Relaxed point defects in GaZn2NO2 (Cmc21)

Each is one defect in a periodic cell, named by the atoms that it adds and removes. Nearby atoms may have rearranged, and its site needn't be the most stable one. Unless it was free, the lattice is the bulk crystal's, which may come from another functional.

Ga in place of one O atom (Ga13N12O23Zn24, charge -3), loosely relaxed in r2SCAN:
72
Lattice="-9.6126 0 0 -4.8063 -8.3797 0 0 0 10.4171" pbc="T T T"
Zn -11.117 -6.553 0.018
Zn -8.102 -6.552 0.011
Zn -4.796 -6.477 0.049
Ga -9.616 -3.792 0
Zn -7.936 -0.985 0.052
Zn -1.665 -0.978 0.053
N -9.623 -3.796 1.918
N -6.425 -3.813 1.88
N -3.193 -3.796 1.885
O -11.233 -6.369 2.034
O -7.934 -6.319 2.01
O -8.164 -0.917 1.995
O -1.449 -0.906 2.001
Ga -4.816 -0.664 1.966
O -4.793 -6.433 2.055
Zn -12.754 -7.473 2.604
Zn -6.453 -7.456 2.603
Ga -11.236 -4.586 2.588
Ga -8 -4.554 2.588
Ga -4.81 -4.561 2.572
Zn -9.613 -1.982 2.646
Zn -6.545 -1.947 2.609
Zn -3.04 -1.939 2.608
Zn -9.547 -7.11 3.022
N -11.221 -4.563 4.511
N -8.018 -4.57 4.512
N -4.812 -4.57 4.502
O -12.843 -7.468 4.612
O -6.379 -7.466 4.611
O -6.519 -1.985 4.721
O -3.118 -1.969 4.682
O -9.619 -1.95 4.66
Zn -4.828 -0.901 4.832
O -9.61 -7.289 5.057
Zn -11.325 -6.392 5.238
Zn -4.802 -6.433 5.179
Ga -9.618 -3.792 5.224
Ga -6.414 -3.794 5.218
Ga -3.212 -3.785 5.208
Zn -7.89 -6.394 5.252
Zn -8.042 -0.912 5.26
Zn -1.582 -0.911 5.257
O -4.809 -0.978 7.011
N -6.416 -3.86 7.122
N -3.208 -3.857 7.113
N -9.616 -3.827 7.139
O -4.81 -6.475 7.212
O -11.308 -6.439 7.231
O -7.929 -6.439 7.24
O -8.049 -0.904 7.228
O -1.569 -0.899 7.223
Zn -9.622 -7.474 7.532
Zn -6.403 -1.944 7.631
Zn -3.214 -1.943 7.624
Ga -11.223 -4.632 7.847
Ga -4.81 -4.638 7.815
Zn -9.618 -1.957 7.831
Zn -12.839 -7.461 7.911
Zn -6.395 -7.458 7.916
Ga -8.014 -4.631 7.854
O -9.613 -7.444 9.499
O -6.463 -2.012 9.621
O -3.118 -2.025 9.607
N -4.806 -4.625 9.727
N -11.207 -4.644 9.752
N -8.023 -4.636 9.755
O -9.609 -1.951 9.828
O -12.813 -7.494 9.867
O -6.404 -7.487 9.871
Zn -4.774 -0.963 10.146
Ga -6.414 -3.782 10.385
Ga -3.198 -3.785 10.384

Ga in place of one O atom (Ga13N12O23Zn24, charge +2, atomic moments summing to 0.7 μB), loosely relaxed in r2SCAN:
72
Lattice="-9.6126 0 0 -4.8063 -8.3797 0 0 0 10.4171" pbc="T T T"
Zn -8.022 -6.44 0.031
Zn -8.054 -0.926 0.032
Zn -1.587 -0.923 0.044
Ga -10.391 -8.167 1.373
O -11.28 -6.51 1.873
N -9.62 -3.819 1.887
N -6.42 -3.748 1.9
N -3.197 -3.738 1.909
O -4.782 -6.382 1.967
O -8.072 -0.879 2.032
O -1.588 -0.888 2.019
O -7.973 -6.468 2.064
Zn -6.279 -7.413 2.621
Ga -11.206 -4.647 2.552
Ga -8.025 -4.612 2.593
Ga -4.808 -4.553 2.577
Zn -9.647 -1.975 2.58
Zn -6.534 -1.953 2.642
Zn -12.885 -7.4 2.686
Zn -3.131 -1.925 2.664
Zn -8.856 -7.853 3.172
N -11.214 -4.623 4.47
N -8.014 -4.584 4.503
N -4.814 -4.589 4.484
O -12.822 -7.459 4.63
O -6.432 -7.466 4.598
O -9.627 -1.944 4.585
O -6.389 -1.911 4.624
O -3.205 -1.936 4.685
O -9.545 -7.518 4.917
Zn -11.207 -6.46 5.178
Zn -4.818 -6.436 5.195
Ga -9.623 -3.785 5.175
Ga -6.408 -3.789 5.175
Ga -3.202 -3.824 5.173
Zn -8.045 -0.937 5.195
Zn -1.569 -0.923 5.249
Zn -7.933 -6.371 5.317
Zn -4.811 -1.032 5.437
N -9.624 -3.796 7.093
N -6.433 -3.829 7.084
N -3.227 -3.82 7.081
O -11.254 -6.448 7.233
O -4.851 -6.437 7.206
O -8.066 -0.896 7.158
O -1.587 -0.88 7.215
O -8.012 -6.458 7.302
O -4.832 -0.929 7.463
Zn -6.578 -1.998 7.695
Zn -3.087 -1.991 7.716
Zn -12.88 -7.448 7.782
Zn -9.647 -7.364 7.777
Ga -11.23 -4.585 7.761
Ga -8.034 -4.599 7.812
Ga -4.827 -4.597 7.79
Zn -9.629 -1.942 7.795
Zn -6.401 -7.444 7.902
Zn -4.837 -1.07 9.636
N -8.037 -4.61 9.727
N -11.238 -4.504 9.674
N -4.817 -4.542 9.711
O -6.526 -1.971 9.731
O -12.896 -7.482 9.764
O -9.625 -1.925 9.814
O -3.152 -1.917 9.775
O -6.447 -7.458 9.868
O -9.707 -7.494 9.989
Zn -11.423 -6.319 10.223
Zn -4.846 -6.411 10.367
Ga -9.623 -3.765 10.39
Ga -6.44 -3.78 10.392
Ga -3.22 -3.728 10.404

Ga in place of one O atom (Ga13N12O23Zn24, charge +4, atomic moments summing to 0.6 μB), loosely relaxed in r2SCAN:
72
Lattice="-9.6126 0 0 -4.8063 -8.3797 0 0 0 10.4171" pbc="T T T"
Ga -9.576 -3.803 0.038
Ga -3.121 -3.726 0.001
Zn -8.018 -0.925 0.047
Zn -4.748 -0.934 0.048
Zn -1.532 -0.904 0.105
Ga -6.884 -5.827 0.908
N -6.441 -4.029 1.824
N -9.621 -3.792 1.946
N -3.2 -3.808 1.915
O -11.223 -6.463 2.004
O -8.015 -0.956 2.012
O -4.821 -0.959 2.009
O -1.593 -0.872 2.085
O -7.957 -6.45 2.283
Zn -9.65 -7.493 2.63
Ga -11.215 -4.613 2.623
Zn -9.634 -1.937 2.639
Zn -6.419 -1.945 2.572
Zn -3.192 -1.94 2.6
Zn -12.665 -7.556 2.69
Ga -4.758 -4.515 2.666
Ga -8.131 -4.518 2.806
Zn -6.474 -7.614 3.023
N -11.196 -4.567 4.529
N -4.798 -4.554 4.541
O -6.414 -1.965 4.55
O -12.824 -7.49 4.603
O -9.633 -7.488 4.61
O -9.606 -1.931 4.641
O -3.183 -1.931 4.592
N -8.019 -4.562 4.655
O -6.417 -7.466 4.939
Zn -11.226 -6.426 5.154
Zn -8.121 -6.43 5.223
Zn -4.72 -6.403 5.181
Ga -6.399 -3.752 5.25
Ga -3.163 -3.75 5.23
Zn -7.997 -0.966 5.247
Zn -4.801 -0.977 5.176
Ga -9.636 -3.74 5.292
Zn -1.597 -1.061 5.33
N -3.158 -3.742 7.134
O -4.776 -0.975 7.142
O -11.271 -6.393 7.16
O -4.754 -6.386 7.25
N -9.595 -3.763 7.202
N -6.381 -3.771 7.159
O -8.008 -0.904 7.208
Zn -6.344 -7.423 7.316
O -1.576 -0.915 7.308
O -8.059 -6.461 7.351
Zn -9.858 -7.565 7.65
Zn -6.404 -1.887 7.75
Zn -12.792 -7.459 7.792
Ga -11.201 -4.584 7.83
Ga -7.985 -4.534 7.789
Ga -4.748 -4.53 7.772
Zn -9.585 -1.907 7.873
Zn -3.189 -1.907 7.852
Zn -8.139 -6.708 9.382
O -9.759 -7.569 9.676
N -11.168 -4.593 9.747
N -4.746 -4.498 9.71
O -12.771 -7.496 9.794
N -7.901 -4.7 9.829
O -6.398 -1.838 9.792
O -9.584 -1.951 9.888
O -3.129 -1.876 9.872
Zn -4.625 -6.385 10.053
O -6.411 -7.29 10.16
Ga -6.315 -3.59 10.275
Zn -11.194 -6.441 10.399

Ga in place of one O atom (Ga13N12O23Zn24, charge -2, atomic moments summing to 0.7 μB), loosely relaxed in r2SCAN:
72
Lattice="-9.6126 0 0 -4.8063 -8.3797 0 0 0 10.4171" pbc="T T T"
Zn -4.792 -6.466 0.037
Zn -7.941 -0.977 0.041
Zn -1.639 -0.98 0.036
N -9.614 -3.791 1.917
N -6.421 -3.817 1.894
N -3.196 -3.81 1.882
Ga -4.86 -0.722 1.938
O -11.249 -6.36 2.007
O -7.999 -6.392 2.03
O -4.811 -6.446 2.049
O -8.112 -0.92 2.007
O -1.529 -0.918 2.004
Zn -12.77 -7.453 2.606
Zn -6.442 -7.456 2.611
Ga -11.229 -4.576 2.583
Ga -8.011 -4.591 2.586
Ga -4.801 -4.583 2.58
Zn -9.629 -1.958 2.615
Zn -3.095 -1.98 2.626
Zn -6.605 -2.013 2.687
Zn -9.655 -7.14 3.014
N -11.209 -4.562 4.507
N -8.007 -4.566 4.507
N -4.804 -4.577 4.506
O -12.838 -7.465 4.606
O -6.383 -7.467 4.601
O -9.608 -1.944 4.629
O -6.493 -1.966 4.704
O -3.119 -1.957 4.673
Zn -4.806 -0.9 4.936
O -9.601 -7.293 5.015
Zn -11.325 -6.389 5.246
Zn -4.802 -6.438 5.19
Ga -9.607 -3.781 5.222
Ga -6.401 -3.793 5.221
Ga -3.202 -3.783 5.204
Zn -7.885 -6.388 5.253
Zn -8.045 -0.906 5.263
Zn -1.568 -0.913 5.252
O -4.808 -0.96 7.048
N -3.205 -3.85 7.106
N -9.608 -3.821 7.137
N -6.406 -3.846 7.122
O -4.81 -6.476 7.218
O -11.299 -6.443 7.233
O -7.926 -6.437 7.241
O -8.041 -0.904 7.225
O -1.564 -0.895 7.217
Zn -9.614 -7.453 7.554
Zn -3.202 -1.941 7.619
Zn -6.406 -1.94 7.656
Ga -11.219 -4.625 7.833
Ga -8.005 -4.623 7.844
Ga -4.803 -4.636 7.811
Zn -9.615 -1.953 7.822
Zn -12.838 -7.462 7.911
Zn -6.392 -7.459 7.917
O -9.592 -7.437 9.525
O -6.456 -2.003 9.648
O -3.107 -2.013 9.609
N -11.196 -4.632 9.738
N -4.799 -4.614 9.726
N -8.013 -4.621 9.751
O -9.598 -1.943 9.828
O -12.815 -7.492 9.868
O -6.404 -7.485 9.882
Zn -4.76 -0.968 10.104
Zn -11.125 -6.538 10.407
Zn -8.08 -6.519 10.408
Ga -9.61 -3.786 10.415
Ga -6.403 -3.775 10.388
Ga -3.186 -3.78 10.382

Ga in place of one N atom (Ga13N11O24Zn24, charge +2), loosely relaxed in r2SCAN:
72
Lattice="-9.6126 0 0 -4.8063 -8.3797 0 0 0 10.4171" pbc="T T T"
Ga -6.422 -3.775 0.004
Ga -3.189 -3.779 0
Zn -4.799 -0.964 0.032
Zn -8.028 -0.923 0.013
Zn -1.577 -0.919 0.023
Ga -9.556 -3.45 1.477
N -6.474 -3.862 1.936
N -3.142 -3.858 1.935
O -11.174 -6.52 2.015
O -8.039 -6.538 2.016
O -4.799 -6.469 2.008
O -4.812 -1.003 2.005
O -7.986 -0.909 2.023
O -1.651 -0.882 2.016
Zn -12.801 -7.418 2.61
Zn -6.415 -7.404 2.626
Ga -4.811 -4.649 2.607
Zn -6.402 -1.991 2.59
Zn -3.21 -1.982 2.582
Zn -9.605 -7.567 2.659
Ga -11.283 -4.794 2.751
Ga -7.967 -4.808 2.766
Zn -9.637 -1.392 2.859
N -4.8 -4.623 4.513
O -12.82 -7.476 4.577
O -9.602 -7.529 4.63
O -6.385 -7.479 4.593
N -11.201 -4.625 4.624
N -8 -4.645 4.645
O -6.379 -1.981 4.593
O -3.211 -1.976 4.588
O -9.601 -1.933 4.711
Zn -11.196 -6.535 5.22
Zn -8.007 -6.545 5.247
Zn -4.794 -6.473 5.235
Ga -6.372 -3.794 5.226
Ga -3.23 -3.788 5.217
Zn -7.885 -0.914 5.22
Zn -1.701 -0.919 5.225
Ga -9.596 -3.796 5.274
Zn -4.794 -0.99 5.276
N -6.387 -3.802 7.134
N -3.237 -3.801 7.12
O -11.213 -6.507 7.219
O -8.025 -6.5 7.247
O -7.917 -0.869 7.156
O -4.807 -0.948 7.237
O -1.703 -0.864 7.16
O -4.808 -6.472 7.254
N -9.621 -3.776 7.257
Zn -9.618 -1.731 7.464
Ga -11.305 -4.693 7.725
Ga -7.94 -4.682 7.739
Ga -4.811 -4.625 7.839
Zn -6.403 -1.951 7.831
Zn -3.214 -1.953 7.83
Zn -12.825 -7.459 7.909
Zn -9.622 -7.501 7.88
Zn -6.408 -7.454 7.911
Ga -9.642 -3.519 9.515
O -9.616 -1.626 9.46
N -11.229 -4.586 9.67
N -8.025 -4.562 9.699
O -9.61 -7.496 9.845
N -4.809 -4.572 9.759
O -3.176 -1.942 9.849
O -12.787 -7.432 9.874
O -6.436 -7.427 9.872
O -6.428 -1.938 9.853
Zn -11.163 -6.428 10.392
Zn -8.054 -6.425 10.401
Zn -4.804 -6.445 10.396

Ga in place of one N atom (Ga13N11O24Zn24, charge +4), loosely relaxed in r2SCAN:
72
Lattice="-9.6126 0 0 -4.8063 -8.3797 0 0 0 10.4171" pbc="T T T"
Zn -4.797 -0.965 0.02
Ga -9.608 -2.436 1.795
N -6.413 -3.79 1.874
N -3.202 -3.788 1.875
O -4.809 -6.492 1.984
O -11.141 -6.394 1.959
O -8.089 -6.395 1.963
O -4.8 -0.924 1.998
O -8.193 -1.053 2.09
O -1.406 -1.054 2.094
Zn -12.729 -7.379 2.456
Zn -6.502 -7.376 2.461
Zn -9.616 -7.483 2.64
Ga -11.299 -4.615 2.628
Ga -7.925 -4.62 2.633
Ga -4.808 -4.639 2.564
Zn -6.393 -1.938 2.591
Zn -3.206 -1.936 2.593
Zn -9.615 -0.542 3.6
O -12.908 -7.628 4.474
O -6.317 -7.631 4.478
N -11.204 -4.623 4.512
N -8.019 -4.628 4.517
N -4.805 -4.643 4.465
O -9.613 -7.519 4.594
O -6.38 -1.975 4.582
O -3.22 -1.971 4.584
O -9.607 -1.899 4.998
Zn -11.234 -6.529 5.12
Zn -7.986 -6.534 5.122
Zn -4.803 -6.458 5.205
Ga -9.611 -3.818 5.223
Ga -6.377 -3.807 5.17
Ga -3.232 -3.804 5.166
Zn -4.8 -0.977 5.249
Zn -7.779 -0.968 5.437
Zn -1.822 -0.972 5.448
O -7.985 -6.551 7.13
O -11.251 -6.549 7.126
N -6.389 -3.83 7.07
N -3.23 -3.827 7.065
O -4.813 -6.507 7.2
N -9.615 -3.889 7.216
O -4.806 -0.97 7.205
Zn -9.611 -1.939 7.418
O -7.975 -0.938 7.362
O -1.636 -0.938 7.372
Ga -11.313 -4.731 7.682
Ga -7.919 -4.734 7.687
Zn -9.623 -7.503 7.78
Ga -4.808 -4.651 7.771
Zn -6.361 -2.008 7.823
Zn -3.255 -2.008 7.825
Zn -12.836 -7.451 7.902
Zn -6.402 -7.45 7.908
N -11.272 -4.654 9.626
N -7.948 -4.658 9.633
N -4.805 -4.608 9.689
Ga -9.608 -3.856 9.658
O -9.612 -7.52 9.763
O -6.399 -1.97 9.835
O -3.197 -1.968 9.835
O -12.815 -7.487 9.887
O -6.41 -7.485 9.893
Zn -11.164 -6.482 10.334
Zn -8.059 -6.483 10.34
O -9.607 -2.075 10.281
Zn -4.803 -6.444 10.372
Ga -6.394 -3.809 10.372
Ga -3.213 -3.808 10.372
Zn -7.931 -0.938 10.37
Zn -1.665 -0.936 10.376

Ga in place of one N atom (Ga13N11O24Zn24, charge +6), loosely relaxed in r2SCAN:
72
Lattice="-9.6126 0 0 -4.8063 -8.3797 0 0 0 10.4171" pbc="T T T"
Zn -4.801 -6.466 0.02
Ga -6.399 -3.789 0.042
Ga -3.206 -3.787 0.045
Zn -7.986 -1.005 0.059
Zn -4.8 -0.957 0.095
Zn -1.615 -1.006 0.069
Ga -9.621 -5.759 0.711
O -4.812 -6.416 2.028
O -10.988 -6.28 2.012
O -8.26 -6.271 2.011
N -6.414 -3.753 1.953
N -3.197 -3.75 1.956
O -7.981 -0.879 2.018
O -4.808 -0.859 2.048
O -1.64 -0.876 2.025
Zn -12.786 -7.395 2.568
Zn -6.451 -7.39 2.568
Ga -4.807 -4.569 2.642
Zn -6.38 -1.893 2.648
Zn -3.244 -1.893 2.655
Zn -9.616 -1.432 2.804
Zn -9.628 -7.555 2.93
Ga -11.545 -4.703 2.873
Ga -7.682 -4.701 2.869
O -12.781 -7.425 4.532
O -6.439 -7.421 4.531
N -4.801 -4.55 4.542
O -6.371 -1.928 4.635
O -3.222 -1.925 4.642
N -11.21 -4.572 4.676
N -8.01 -4.57 4.673
O -9.605 -1.91 4.665
O -9.611 -7.471 4.835
Zn -4.801 -6.432 5.112
Zn -7.924 -0.886 5.185
Zn -1.667 -0.881 5.185
Zn -11.236 -6.48 5.298
Zn -7.985 -6.479 5.294
Ga -9.609 -3.711 5.284
Ga -6.349 -3.716 5.294
Ga -3.254 -3.713 5.296
Zn -4.797 -0.984 5.367
O -4.811 -6.409 7.127
O -7.946 -0.946 7.134
O -1.666 -0.941 7.137
N -6.385 -3.787 7.198
N -3.229 -3.784 7.201
N -9.611 -3.779 7.311
O -4.806 -0.958 7.333
O -11.248 -6.5 7.367
O -7.983 -6.503 7.359
Zn -9.614 -1.745 7.604
Zn -12.97 -7.53 7.705
Zn -6.266 -7.526 7.71
Ga -7.932 -4.654 7.719
Ga -11.29 -4.648 7.716
Zn -9.615 -7.515 7.767
Ga -4.806 -4.628 7.861
Zn -6.413 -1.936 7.877
Zn -3.202 -1.934 7.878
Ga -9.607 -3.594 9.513
O -12.994 -7.621 9.715
O -6.225 -7.624 9.721
Zn -11.505 -6.594 9.736
O -9.612 -1.831 9.734
Zn -7.716 -6.598 9.754
N -4.803 -4.621 9.781
N -11.129 -4.676 9.858
N -8.086 -4.678 9.853
O -6.397 -1.967 9.886
O -3.204 -1.965 9.888
O -9.612 -7.338 9.957

Ga in place of one N atom (Ga13N11O24Zn24, charge -2), loosely relaxed in r2SCAN:
72
Lattice="-9.6126 0 0 -4.8063 -8.3797 0 0 0 10.4171" pbc="T T T"
Zn -8.078 -1.018 0.085
Zn -4.779 -0.987 0.067
Zn -1.486 -1.028 0.088
N -6.35 -3.829 1.876
N -3.294 -3.845 1.885
Ga -9.671 -3.32 1.858
O -11.208 -6.461 2.003
O -4.83 -6.461 2.013
O -8.054 -6.428 1.992
O -4.779 -0.944 2.031
O -7.833 -0.711 2.017
O -1.708 -0.736 2.028
Zn -6.426 -1.963 2.529
Zn -3.134 -1.98 2.531
Zn -9.622 -7.466 2.61
Ga -11.293 -4.614 2.63
Ga -7.96 -4.581 2.604
Ga -4.824 -4.627 2.591
Zn -12.806 -7.315 2.66
Zn -6.477 -7.329 2.658
Zn -9.549 -1.371 2.909
N -7.979 -4.639 4.549
N -4.816 -4.627 4.509
O -12.84 -7.476 4.632
O -9.621 -7.522 4.606
O -6.409 -7.467 4.633
N -11.273 -4.657 4.581
O -6.378 -1.962 4.584
O -3.217 -1.968 4.588
O -9.604 -1.832 4.908
Ga -9.625 -3.78 5.086
Zn -11.206 -6.502 5.202
Zn -8.038 -6.487 5.188
Zn -4.817 -6.467 5.237
Ga -6.396 -3.794 5.185
Ga -3.233 -3.798 5.197
Zn -4.793 -0.978 5.25
Zn -7.89 -0.923 5.273
Zn -1.701 -0.919 5.26
N -9.617 -3.857 7.031
N -6.387 -3.8 7.09
N -3.235 -3.804 7.102
O -11.219 -6.529 7.203
O -8.02 -6.527 7.193
O -4.813 -6.488 7.248
O -7.935 -0.897 7.219
O -4.804 -0.946 7.228
O -1.674 -0.902 7.212
Zn -9.613 -1.934 7.554
Ga -11.232 -4.656 7.693
Ga -7.998 -4.657 7.681
Ga -4.812 -4.629 7.808
Zn -6.406 -1.968 7.839
Zn -3.205 -1.969 7.841
Zn -12.821 -7.469 7.916
Zn -9.619 -7.485 7.878
Zn -6.423 -7.473 7.908
O -9.586 -1.84 9.509
N -11.238 -4.657 9.582
N -7.956 -4.663 9.568
N -4.797 -4.622 9.709
O -9.609 -7.517 9.844
O -6.403 -1.959 9.843
O -3.169 -1.967 9.844
O -12.809 -7.505 9.868
O -6.41 -7.517 9.86
Ga -9.584 -3.759 10.11
Zn -8.013 -6.457 10.401
Zn -4.808 -6.483 10.4
Zn -11.198 -6.449 10.409
Ga -6.421 -3.826 10.383
Ga -3.166 -3.832 10.395

Ga in place of one N atom (Ga13N11O24Zn24, charge +3, atomic moments summing to 0.7 μB), loosely relaxed in r2SCAN:
72
Lattice="-9.6126 0 0 -4.8063 -8.3797 0 0 0 10.4171" pbc="T T T"
Zn -4.801 -0.94 0.036
Zn -1.61 -0.912 0.018
Ga -9.477 -3.544 1.424
N -6.436 -3.832 1.92
N -3.18 -3.821 1.912
O -11.18 -6.483 2.021
O -8.022 -6.51 2.027
O -4.799 -6.472 2.011
O -8.019 -0.957 2.005
O -4.816 -0.957 2.008
O -1.619 -0.925 2.011
Zn -12.805 -7.453 2.594
Zn -6.404 -7.441 2.626
Ga -4.806 -4.649 2.604
Zn -6.39 -1.965 2.6
Zn -3.227 -1.952 2.589
Zn -9.603 -7.526 2.677
Ga -11.397 -4.776 2.748
Ga -7.827 -4.812 2.785
Zn -9.636 -1.437 2.903
N -4.801 -4.617 4.508
O -12.817 -7.485 4.561
O -9.601 -7.508 4.636
O -6.389 -7.482 4.591
N -11.198 -4.611 4.598
N -8 -4.634 4.638
O -6.387 -1.968 4.596
O -3.209 -1.962 4.588
O -9.604 -1.931 4.749
Zn -11.204 -6.529 5.208
Zn -4.79 -6.475 5.216
Ga -6.365 -3.777 5.232
Ga -3.235 -3.771 5.211
Zn -8.002 -6.542 5.254
Ga -9.597 -3.789 5.272
Zn -4.796 -0.973 5.266
Zn -7.891 -0.908 5.251
Zn -1.704 -0.912 5.255
N -6.388 -3.796 7.136
N -3.239 -3.795 7.11
O -11.219 -6.514 7.207
O -4.809 -6.474 7.236
O -7.935 -0.877 7.192
O -4.809 -0.938 7.227
O -1.69 -0.869 7.195
O -8.02 -6.501 7.254
N -9.624 -3.79 7.268
Zn -9.621 -1.727 7.514
Ga -11.332 -4.714 7.708
Ga -7.919 -4.695 7.736
Ga -4.81 -4.632 7.819
Zn -6.393 -1.942 7.826
Zn -3.227 -1.946 7.823
Zn -12.833 -7.451 7.907
Zn -9.625 -7.499 7.88
Zn -6.401 -7.447 7.913
Ga -9.657 -3.597 9.394
O -9.622 -1.733 9.586
N -11.243 -4.589 9.674
N -8.033 -4.553 9.734
N -4.812 -4.58 9.738
O -9.611 -7.475 9.846
O -6.416 -1.931 9.846
O -3.191 -1.934 9.841
O -12.795 -7.436 9.874
O -6.432 -7.43 9.876
Zn -11.175 -6.433 10.392
Zn -8.048 -6.432 10.405
Zn -4.805 -6.442 10.401
Ga -6.402 -3.761 10.403
Ga -3.209 -3.765 10.394
Zn -8.004 -0.917 10.414

Ga in place of one N atom (Ga13N11O24Zn24, charge +1, atomic moments summing to 0.7 μB), loosely relaxed in r2SCAN:
72
Lattice="-9.6126 0 0 -4.8063 -8.3797 0 0 0 10.4171" pbc="T T T"
Zn -8.035 -0.954 0.013
Zn -4.789 -0.975 0.031
Zn -1.54 -0.95 0.02
Ga -9.73 -3.312 1.762
N -3.14 -3.851 1.913
N -6.458 -3.848 1.895
O -11.193 -6.525 2.011
O -8.069 -6.504 1.982
O -4.796 -6.444 2.005
O -4.827 -1.003 2.005
O -8.029 -0.909 2.025
O -1.72 -0.764 1.999
Zn -9.607 -7.558 2.639
Zn -12.816 -7.429 2.612
Zn -6.44 -7.32 2.631
Ga -4.816 -4.617 2.59
Zn -6.437 -1.981 2.571
Zn -3.19 -1.966 2.565
Ga -8.002 -4.752 2.675
Ga -11.326 -4.816 2.787
Zn -9.72 -1.309 2.935
N -4.794 -4.611 4.495
O -12.819 -7.487 4.582
O -9.603 -7.527 4.612
O -6.381 -7.474 4.595
N -11.233 -4.659 4.644
N -7.992 -4.631 4.57
O -6.387 -1.962 4.578
O -3.202 -1.969 4.582
O -9.612 -1.884 4.782
Zn -8.013 -6.51 5.207
Zn -4.786 -6.461 5.219
Ga -9.603 -3.794 5.201
Ga -6.378 -3.788 5.188
Ga -3.231 -3.782 5.229
Zn -11.195 -6.55 5.255
Zn -4.794 -0.989 5.259
Zn -7.901 -0.923 5.26
Zn -1.709 -0.907 5.275
N -9.602 -3.815 7.121
N -6.377 -3.8 7.092
N -3.211 -3.798 7.127
O -11.208 -6.509 7.24
O -8.008 -6.504 7.2
O -4.794 -6.47 7.234
O -7.936 -0.88 7.194
O -4.797 -0.946 7.223
O -1.665 -0.883 7.203
Zn -9.607 -1.865 7.541
Ga -11.23 -4.656 7.725
Ga -7.963 -4.656 7.7
Ga -4.799 -4.618 7.81
Zn -6.402 -1.955 7.814
Zn -3.201 -1.951 7.836
Zn -12.821 -7.458 7.914
Zn -9.6 -7.492 7.864
Zn -6.399 -7.449 7.889
O -9.591 -1.747 9.507
N -11.205 -4.616 9.644
N -7.967 -4.617 9.609
N -4.788 -4.583 9.732
O -9.599 -7.509 9.835
O -6.416 -1.945 9.838
O -12.789 -7.459 9.883
O -6.406 -7.459 9.851
Ga -9.573 -3.637 9.918
O -3.168 -1.952 9.852
Zn -4.799 -6.45 10.387
Zn -11.164 -6.443 10.383
Zn -8.025 -6.442 10.371
Ga -6.415 -3.796 10.379
Ga -3.161 -3.801 10.385

Ga in place of one N atom (Ga13N11O24Zn24, charge +5, atomic moments summing to 0.6 μB), loosely relaxed in r2SCAN:
72
Lattice="-9.6126 0 0 -4.8063 -8.3797 0 0 0 10.4171" pbc="T T T"
Zn -4.799 -6.455 0.015
Ga -6.386 -3.771 0.038
Ga -3.215 -3.772 0.042
Zn -7.987 -1 0.072
Zn -1.613 -1 0.085
Zn -4.799 -0.922 0.079
Ga -9.626 -5.68 0.841
N -6.418 -3.783 1.946
O -11.039 -6.368 2.023
O -8.199 -6.363 2.01
O -4.81 -6.441 2.018
N -3.189 -3.781 1.951
O -7.987 -0.9 2.03
O -4.804 -0.893 2.035
O -1.631 -0.897 2.039
Zn -12.783 -7.401 2.578
Zn -6.447 -7.398 2.582
Ga -4.805 -4.604 2.639
Zn -6.377 -1.924 2.634
Zn -3.24 -1.924 2.642
Ga -11.373 -4.624 2.795
Ga -7.85 -4.625 2.787
Zn -9.614 -1.546 2.777
Zn -9.62 -7.593 2.92
O -12.791 -7.439 4.547
O -6.435 -7.435 4.547
N -4.803 -4.562 4.535
N -8.021 -4.563 4.643
O -6.369 -1.924 4.627
O -3.227 -1.922 4.636
N -11.2 -4.564 4.651
O -9.608 -1.917 4.673
O -9.613 -7.477 4.825
Zn -4.804 -6.439 5.119
Zn -7.934 -0.899 5.185
Zn -1.661 -0.892 5.189
Zn -11.24 -6.464 5.256
Zn -7.986 -6.461 5.252
Ga -9.608 -3.721 5.305
Ga -6.362 -3.728 5.253
Ga -3.244 -3.728 5.254
Zn -4.799 -0.984 5.376
O -4.816 -6.416 7.143
O -7.955 -0.939 7.143
O -1.661 -0.932 7.148
N -6.387 -3.779 7.167
N -3.228 -3.778 7.17
O -11.252 -6.49 7.337
O -7.986 -6.491 7.324
N -9.612 -3.779 7.323
O -4.807 -0.928 7.349
Zn -9.616 -1.754 7.627
Zn -12.95 -7.516 7.721
Zn -6.299 -7.509 7.734
Ga -7.925 -4.651 7.731
Ga -11.297 -4.645 7.729
Zn -9.616 -7.472 7.771
Ga -4.808 -4.618 7.84
Zn -6.414 -1.935 7.865
Zn -3.204 -1.933 7.867
Ga -9.606 -3.609 9.566
O -12.979 -7.612 9.728
O -6.241 -7.612 9.739
Zn -11.487 -6.583 9.84
N -11.167 -4.654 9.815
N -8.045 -4.652 9.807
N -4.801 -4.611 9.765
O -9.613 -1.835 9.75
Zn -7.729 -6.579 9.879
O -6.392 -1.944 9.878
O -3.207 -1.945 9.882
O -9.61 -7.288 10.002
